Relaxed crystal structures

K2P (R-3m), relaxed in r2SCAN:
{"group": "R-3m", "cell": {"a": 5.511, "c": 21.218}, "sites": [["K", "6c", 0, 0, 0.1416], ["K", "6c", 0, 0, 0.2981], ["P", "6c", 0, 0, 0.4454]]}
